Relaxed structures from a DFT study of interstitial Cl in amorphous In-Ga-Zn oxide (In:Ga:Zn = 5:1:6)

They can include metastable forms and reference structures, such as a clean host or a free molecule. Learned potentials proposed many of the starting structures, and made any amorphous part.

A periodic cell (ClGa6In30O90Zn36, charge -1), relaxed in r2SCAN:
163
Lattice="12.6607 0 0 0 12.6607 0 0 0 12.6607" pbc="T T T"
O 7.777 0.207 0.065
Zn 2.429 2.15 0.082
Zn 0.403 7.017 0.12
O 10.023 3.707 0.185
O 5.71 6.986 0.249
O 2.178 11.886 0.194
O 2.915 4.139 0.386
In 3.812 6.07 0.464
O 11.22 7.948 0.493
In 2.602 9.821 0.591
Zn 5.471 2.298 0.651
O 6.904 3.54 0.693
In 6.257 11.441 0.733
O 6.929 9.455 0.827
In 6.885 5.579 1.265
In 11.69 0.036 1.351
O 3.271 7.878 1.361
O 4.458 10.468 1.545
O 11.846 2.169 1.602
O 8.617 6.878 1.632
Zn 5.164 8.567 1.569
O 11.736 10.489 1.598
Zn 9.673 10.579 1.595
Zn 8.225 0.815 1.837
Ga 10.308 3.181 1.941
O 2.394 1.728 1.95
O 0.53 6.673 2.047
O 4.794 5.13 2.126
Zn 2.425 12.465 2.123
O 9.868 12.451 2.327
Zn 7.678 8.405 2.421
In 3.289 3.635 2.493
Zn 11.609 7.819 2.452
O 5.306 2.396 2.571
O 8.809 2.417 2.643
O 2.03 10.013 2.587
O 6.611 12.46 2.59
O 0.492 12.52 2.834
O 10.847 4.618 2.949
Zn 7.138 3.259 3.148
Zn 0.122 5.102 3.131
In 2.081 7.834 3.138
O 8.646 9.922 3.127
O 5.921 7.777 3.184
O 7.419 5.19 3.334
Zn 9.422 5.907 3.297
In 0.5 1.94 3.38
O 1.399 3.759 3.366
In 0.209 10.475 3.446
Zn 4.01 10.392 3.538
Zn 4.81 6.247 3.719
O 2.771 5.973 3.773
O 3.504 12.294 3.831
In 5.261 0.803 3.917
O 10.436 7.516 3.956
Zn 7.406 11.219 3.957
O 0.265 8.411 4.062
In 10.289 0.121 4.421
O 11.216 1.987 4.453
O 11.063 10.766 4.531
O 3.588 8.719 4.566
O 5.761 10.532 4.702
O 8.316 0.005 4.915
O 6.932 2.642 5.034
Cl 3.841 2.75 4.961
Zn 10.655 3.829 5.009
Zn 5.762 8.592 5.006
In 9.553 9.195 4.995
Zn 7.672 6.14 5.1
O 0.962 1.168 5.311
O 12.381 5.043 5.268
O 7.748 8.069 5.28
O 9.426 5.28 5.376
Zn 2.313 12.406 5.395
In 12.021 7.057 5.526
O 1.256 10.708 5.462
Ga 2.624 5.664 5.57
O 4.557 5.701 5.636
Zn 5.817 3.965 5.874
Ga 7.534 1.231 6.028
O 5.783 0.449 6.052
O 1.558 7.077 6.286
In 2.448 9.095 6.266
Zn 11.971 1.485 6.506
Zn 1.999 2.301 6.501
O 11.257 8.753 6.539
In 12.07 10.724 6.457
Zn 5.46 11.21 6.5
O 10.927 12.483 6.588
O 2.132 4.272 6.679
O 6.882 5.391 6.71
O 8.696 10.301 6.653
O 10.833 3.094 6.985
O 2.994 0.698 7.074
O 5.576 8.215 7.07
O 3.633 10.679 7.114
Zn 7.533 8.826 7.235
Zn 9.3 5.468 7.278
Ga 5.403 6.386 7.288
In 12.613 4.312 7.37
Zn 4.795 1.365 7.51
O 8.361 1.176 7.672
O 5.295 3.285 7.718
O 11.247 6.011 7.73
O 0.592 2.305 7.901
In 9.232 11.871 7.915
O 8.723 7.444 8.062
Zn 3.434 4.21 8.197
O 3.805 6.103 8.242
O 6.189 10.617 8.223
Zn 1.781 6.793 8.335
O 0.481 11.029 8.278
O 2.53 8.578 8.368
In 10.757 8.048 8.515
In 2.517 11.92 8.512
O 8.528 4.304 8.736
In 9.845 2.543 8.777
Ga 6.669 4.018 8.81
In 4.5 9.392 8.752
O 1.076 5.14 9.068
O 10.405 10.047 9.133
O 6.202 5.807 9.21
O 4.819 0.598 9.292
O 10.656 0.136 9.361
O 0.046 7.791 9.386
Ga 11.732 11.336 9.468
Zn 1.425 2.113 9.59
O 3.12 3.246 9.813
In 8.074 6.537 9.844
In 6.292 11.951 9.822
O 11.354 3.627 9.879
O 8.287 11.605 9.919
In 11.881 5.695 9.979
Zn 4.585 6.552 10.067
In 1.353 9.259 10.083
O 3.077 10.555 10.084
O 1.976 0.366 10.203
O 5.321 8.317 10.274
Zn 4.714 2.258 10.415
O 6.468 3.085 10.383
O 10.21 6.82 10.371
Zn 9.069 9.897 10.646
O 9.285 2.02 10.755
O 12.616 10.74 10.957
In 1.929 4.559 11.094
O 8.206 8.294 11.131
O 3.105 6.274 11.19
In 9.465 0.042 11.371
Zn 3.593 12.259 11.384
O 0.989 2.596 11.505
O 5.344 11.387 11.548
Zn 0.744 12.459 11.577
In 8.155 3.471 11.703
In 11.576 2.798 11.81
O 0.131 5.395 11.84
O 8.071 5.578 11.764
Zn 6.394 8.538 11.814
O 11.596 0.569 12.005
O 4.218 1.48 12.162
O 1.185 8.739 12.164
O 9.889 10.723 12.258
In 9.511 7.046 12.394
Zn 11.791 9.728 12.448

A periodic cell (ClGa6In30O90Zn36, charge -1), relaxed in HSE06:
163
Lattice="12.6607 0 0 0 12.6607 0 0 0 12.6607" pbc="T T T"
O 7.826 0.128 0.072
Zn 2.423 2.261 0.109
Zn 0.394 7.036 0.124
O 10.034 3.632 0.157
O 2.202 11.914 0.201
O 5.738 6.913 0.274
In 3.832 6.055 0.438
O 2.711 4.267 0.45
O 11.204 7.957 0.493
O 6.86 3.583 0.576
In 2.609 9.833 0.595
In 6.281 11.374 0.699
Zn 5.444 2.329 0.802
O 6.92 9.395 0.805
In 6.898 5.511 1.294
In 11.668 0.025 1.366
O 3.269 7.839 1.35
O 4.457 10.419 1.515
O 8.611 6.824 1.622
Zn 5.158 8.528 1.559
O 11.747 10.489 1.605
Zn 9.68 10.576 1.599
O 11.836 2.127 1.651
Zn 8.174 0.769 1.863
Ga 10.299 3.144 1.913
O 2.447 1.844 1.99
O 4.748 5.021 2.104
O 0.504 6.655 2.054
Zn 2.432 12.573 2.092
Zn 11.608 7.846 2.445
Zn 7.673 8.364 2.406
O 9.868 12.428 2.355
In 3.018 3.856 2.543
O 8.814 2.382 2.607
O 2.022 9.953 2.574
O 6.63 12.288 2.565
O 5.687 2.22 2.669
O 0.522 12.518 2.799
O 10.767 4.575 2.958
Zn 12.649 5.117 3.14
In 2.08 7.797 3.116
O 8.665 9.866 3.128
O 5.91 7.76 3.185
Zn 9.4 5.912 3.326
In 0.43 1.9 3.422
Zn 7.262 3.23 3.357
O 7.361 5.193 3.374
In 0.234 10.482 3.439
O 1.211 3.748 3.463
Zn 3.97 10.357 3.5
O 2.76 5.906 3.741
Zn 4.868 6.173 3.673
O 3.486 12.269 3.796
In 5.285 0.652 3.884
O 10.449 7.513 3.959
O 0.275 8.41 4.035
Zn 7.423 11.147 3.977
In 10.256 0.086 4.446
O 11.184 1.937 4.513
O 11.081 10.757 4.528
O 3.566 8.689 4.553
O 5.733 10.541 4.716
Cl 3.9 2.774 4.826
O 8.281 0.007 4.904
Zn 10.613 3.804 5.032
Zn 5.746 8.596 4.994
In 9.568 9.175 4.995
Zn 7.651 6.117 5.164
O 0.967 1.14 5.314
O 7.158 2.793 5.267
O 12.32 5.08 5.299
O 7.749 8.058 5.268
O 9.403 5.282 5.377
Zn 2.33 12.392 5.4
In 12.058 7.093 5.503
O 1.254 10.693 5.451
Ga 2.65 5.679 5.565
O 4.558 5.755 5.607
Zn 5.772 3.957 5.898
O 5.781 0.494 6.021
Ga 7.552 1.228 6.064
O 1.576 7.087 6.254
In 2.468 9.105 6.257
Zn 2.02 2.311 6.446
In 12.079 10.721 6.446
Zn 11.967 1.468 6.531
O 11.279 8.75 6.533
Zn 5.444 11.241 6.507
O 2.152 4.271 6.643
O 8.707 10.288 6.646
O 10.922 12.454 6.6
O 6.825 5.395 6.765
O 10.834 3.097 7.002
O 3.006 0.716 7.07
O 5.591 8.252 7.077
O 3.604 10.714 7.088
Zn 7.569 8.778 7.202
In 12.623 4.311 7.347
Zn 9.374 5.471 7.275
Ga 5.376 6.432 7.283
Zn 4.796 1.389 7.524
O 8.384 1.12 7.7
O 5.243 3.32 7.725
O 11.274 6.004 7.767
O 0.617 2.324 7.874
In 9.245 11.836 7.94
O 8.772 7.435 8.049
Zn 3.406 4.236 8.212
O 3.799 6.123 8.226
O 6.133 10.688 8.246
Zn 1.752 6.824 8.321
O 2.555 8.598 8.342
O 0.475 11.053 8.256
In 10.796 8.049 8.514
In 2.493 11.936 8.5
Ga 6.662 4.103 8.743
O 8.537 4.332 8.704
In 9.802 2.555 8.762
In 4.494 9.44 8.762
O 1.066 5.142 9.039
O 10.413 10.027 9.13
O 6.225 5.878 9.226
O 4.854 0.673 9.32
O 0.096 7.817 9.348
O 10.658 0.091 9.387
Ga 11.741 11.308 9.467
Zn 1.447 2.142 9.581
O 3.109 3.289 9.843
In 8.139 6.512 9.818
In 6.295 12.003 9.835
O 11.325 3.616 9.864
O 8.273 11.581 9.923
In 11.861 5.672 9.95
Zn 4.586 6.59 10.044
O 3.063 10.585 10.05
In 1.386 9.264 10.084
O 1.98 0.387 10.192
O 6.503 3.139 10.3
O 5.227 8.378 10.328
Zn 4.751 2.34 10.442
O 10.258 6.872 10.364
Zn 9.068 9.881 10.648
O 9.272 1.995 10.729
O 12.641 10.733 10.947
In 1.887 4.596 11.081
O 8.211 8.265 11.111
O 3.137 6.238 11.177
In 9.467 0.02 11.36
Zn 3.598 12.374 11.391
O 0.965 2.619 11.501
O 5.328 11.496 11.557
Zn 0.759 12.456 11.571
In 8.15 3.466 11.654
O 8.169 5.56 11.71
In 11.55 2.745 11.752
O 0.115 5.453 11.794
Zn 6.407 8.442 11.801
O 11.599 0.551 12.024
O 4.213 1.614 12.201
O 1.22 8.75 12.159
O 9.908 10.7 12.25
In 9.517 7.042 12.385
Zn 11.787 9.74 12.444
